Relaxed surfaces of SiPt2 (I4/mmm)

Miller indices refer to the conventional cell with roughly a = 3.9 Å, c = 5.9 Å. A slab's termination, or an adsorbate's site, needn't be the most stable one. Unless it was free, the lattice is the bulk crystal's, which may come from another functional.

A (101) slab (6 Pt and 3 Si atoms), relaxed in r2SCAN:
9
Lattice="3.9452 0 0 -1.9726 3.5704 0 0 0 22.4411" pbc="T T F"
Pt 0 0.459 7.359
Si 1.973 1.665 7.866
Pt 0 2.825 8.798
Pt 1.973 1.59 10.389
Si 0 2.781 11.221
Pt 0 0.402 12.053
Pt 0 2.738 13.643
Si 0 0.328 14.575
Pt 1.973 1.534 15.082

A (101) slab with H added as an adsorbate (1 H, 18 Pt and 9 Si atoms), relaxed in r2SCAN with the first 15 atoms held:
28
Lattice="-5.9179 3.5704 0 -5.9179 -3.5704 0 0 0 22.4411" pbc="T T F"
Pt -5.918 -3.112 6.109
Pt -7.89 0.459 6.109
Pt -3.945 0.459 6.109
Si -7.89 -1.906 6.616
Si -3.945 -1.906 6.616
Si -5.918 1.665 6.616
Pt -9.863 -0.745 7.548
Pt -5.918 -0.745 7.548
Pt -1.973 -0.745 7.548
Pt -7.89 -1.98 9.139
Pt -3.945 -1.98 9.139
Pt -5.918 1.59 9.139
Si -9.863 -0.789 9.971
Si -5.918 -0.789 9.971
Si -1.973 -0.789 9.971
Pt -5.914 -3.17 10.807
Pt -7.889 0.404 10.783
Pt -3.95 0.399 10.801
Pt -9.819 -0.852 12.381
Pt -5.959 -0.845 12.386
Pt -1.979 -0.805 12.377
Si -7.892 0.332 13.34
Si -5.975 -3.205 13.362
Si -3.913 0.351 13.362
Pt -3.961 -2.034 13.776
Pt -5.911 1.552 13.776
Pt -7.908 -2.01 14.044
H -7.769 -2.448 15.565

A (101) slab with S added as an adsorbate (18 Pt, 1 S and 9 Si atoms), relaxed in r2SCAN with the first 15 atoms held:
28
Lattice="-5.9179 3.5704 0 -5.9179 -3.5704 0 0 0 22.4411" pbc="T T F"
Pt -5.918 -3.112 6.109
Pt -7.89 0.459 6.109
Pt -3.945 0.459 6.109
Si -7.89 -1.906 6.616
Si -3.945 -1.906 6.616
Si -5.918 1.665 6.616
Pt -9.863 -0.745 7.548
Pt -5.918 -0.745 7.548
Pt -1.973 -0.745 7.548
Pt -7.89 -1.98 9.139
Pt -3.945 -1.98 9.139
Pt -5.918 1.59 9.139
Si -9.863 -0.789 9.971
Si -5.918 -0.789 9.971
Si -1.973 -0.789 9.971
Pt -5.923 -3.15 10.782
Pt -7.885 0.421 10.782
Pt -3.945 0.396 10.818
Pt -9.863 -0.822 12.33
Pt -5.961 -0.769 12.421
Pt -1.929 -0.769 12.421
Si -5.99 -3.104 13.334
Si -3.945 0.307 13.335
Si -7.818 0.467 13.334
Pt -3.945 -2.057 13.745
Pt -7.922 -1.825 13.987
Pt -5.886 1.746 13.987
S -3.945 1.118 15.375

A (101) slab with S added as an adsorbate (18 Pt, 1 S and 9 Si atoms), relaxed in r2SCAN with the first 15 atoms held:
28
Lattice="-5.9179 3.5704 0 -5.9179 -3.5704 0 0 0 22.4411" pbc="T T F"
Pt -5.918 -3.112 6.109
Pt -7.89 0.459 6.109
Pt -3.945 0.459 6.109
Si -7.89 -1.906 6.616
Si -3.945 -1.906 6.616
Si -5.918 1.665 6.616
Pt -9.863 -0.745 7.548
Pt -5.918 -0.745 7.548
Pt -1.973 -0.745 7.548
Pt -7.89 -1.98 9.139
Pt -3.945 -1.98 9.139
Pt -5.918 1.59 9.139
Si -9.863 -0.789 9.971
Si -5.918 -0.789 9.971
Si -1.973 -0.789 9.971
Pt -5.933 -3.171 10.79
Pt -7.87 0.413 10.802
Pt -3.956 0.392 10.797
Pt -9.845 -0.813 12.322
Pt -5.94 -0.916 12.432
Pt -2.041 -0.803 12.423
Si -7.858 0.376 13.282
Si -6.014 -3.223 13.374
Si -4.005 0.213 13.397
Pt -5.868 1.574 13.724
Pt -8.043 -2.086 13.979
Pt -4.036 -2.13 13.992
S -8.425 -0.044 15.359

A (101) slab (18 Pt and 9 Si atoms), relaxed in HSE06+D4 with the first 15 atoms held:
27
Lattice="-5.9179 3.5704 0 -5.9179 -3.5704 0 0 0 22.4411" pbc="T T F"
Pt -5.918 -3.112 6.109
Pt -7.89 0.459 6.109
Pt -3.945 0.459 6.109
Si -7.89 -1.906 6.616
Si -3.945 -1.906 6.616
Si -5.918 1.665 6.616
Pt -9.863 -0.745 7.548
Pt -5.918 -0.745 7.548
Pt -1.973 -0.745 7.548
Pt -7.89 -1.98 9.139
Pt -3.945 -1.98 9.139
Pt -5.918 1.59 9.139
Si -9.863 -0.789 9.971
Si -5.918 -0.789 9.971
Si -1.973 -0.789 9.971
Pt -5.918 -3.169 10.755
Pt -7.89 0.401 10.755
Pt -3.945 0.401 10.755
Pt -9.863 -0.827 12.337
Pt -5.918 -0.827 12.337
Pt -1.973 -0.827 12.337
Si -5.918 -3.238 13.242
Si -7.89 0.333 13.242
Si -3.945 0.333 13.242
Pt -7.89 -2.036 13.733
Pt -3.945 -2.036 13.733
Pt -5.918 1.534 13.733

A (101) slab with H added as an adsorbate (1 H, 18 Pt and 9 Si atoms), relaxed in HSE06+D4 with the first 15 atoms held:
28
Lattice="-5.9179 3.5704 0 -5.9179 -3.5704 0 0 0 22.4411" pbc="T T F"
Pt -5.918 -3.112 6.109
Pt -7.89 0.459 6.109
Pt -3.945 0.459 6.109
Si -7.89 -1.906 6.616
Si -3.945 -1.906 6.616
Si -5.918 1.665 6.616
Pt -9.863 -0.745 7.548
Pt -5.918 -0.745 7.548
Pt -1.973 -0.745 7.548
Pt -7.89 -1.98 9.139
Pt -3.945 -1.98 9.139
Pt -5.918 1.59 9.139
Si -9.863 -0.789 9.971
Si -5.918 -0.789 9.971
Si -1.973 -0.789 9.971
Pt -3.945 0.395 10.737
Pt -5.92 -3.168 10.763
Pt -7.889 0.402 10.762
Pt -9.862 -0.807 12.321
Pt -5.884 -0.833 12.33
Pt -2.008 -0.836 12.329
Si -5.873 -3.212 13.281
Si -3.945 0.339 13.264
Si -7.928 0.355 13.282
Pt -7.878 -2.029 13.684
Pt -5.929 1.545 13.683
Pt -3.941 -2.012 13.895
H -9.919 1.141 15.421

A (101) slab with S added as an adsorbate (18 Pt, 1 S and 9 Si atoms), relaxed in HSE06+D4 with the first 15 atoms held:
28
Lattice="-5.9179 3.5704 0 -5.9179 -3.5704 0 0 0 22.4411" pbc="T T F"
Pt -5.918 -3.112 6.109
Pt -7.89 0.459 6.109
Pt -3.945 0.459 6.109
Si -7.89 -1.906 6.616
Si -3.945 -1.906 6.616
Si -5.918 1.665 6.616
Pt -9.863 -0.745 7.548
Pt -5.918 -0.745 7.548
Pt -1.973 -0.745 7.548
Pt -7.89 -1.98 9.139
Pt -3.945 -1.98 9.139
Pt -5.918 1.59 9.139
Si -9.863 -0.789 9.971
Si -5.918 -0.789 9.971
Si -1.973 -0.789 9.971
Pt -5.924 -3.151 10.739
Pt -7.884 0.419 10.739
Pt -3.945 0.391 10.776
Pt -9.863 -0.832 12.278
Pt -5.959 -0.749 12.367
Pt -1.931 -0.749 12.367
Si -6.005 -3.079 13.246
Si -7.804 0.492 13.246
Si -3.945 0.297 13.265
Pt -3.945 -2.064 13.629
Pt -7.921 -1.788 13.907
Pt -5.887 1.782 13.907
S -3.945 1.159 15.255
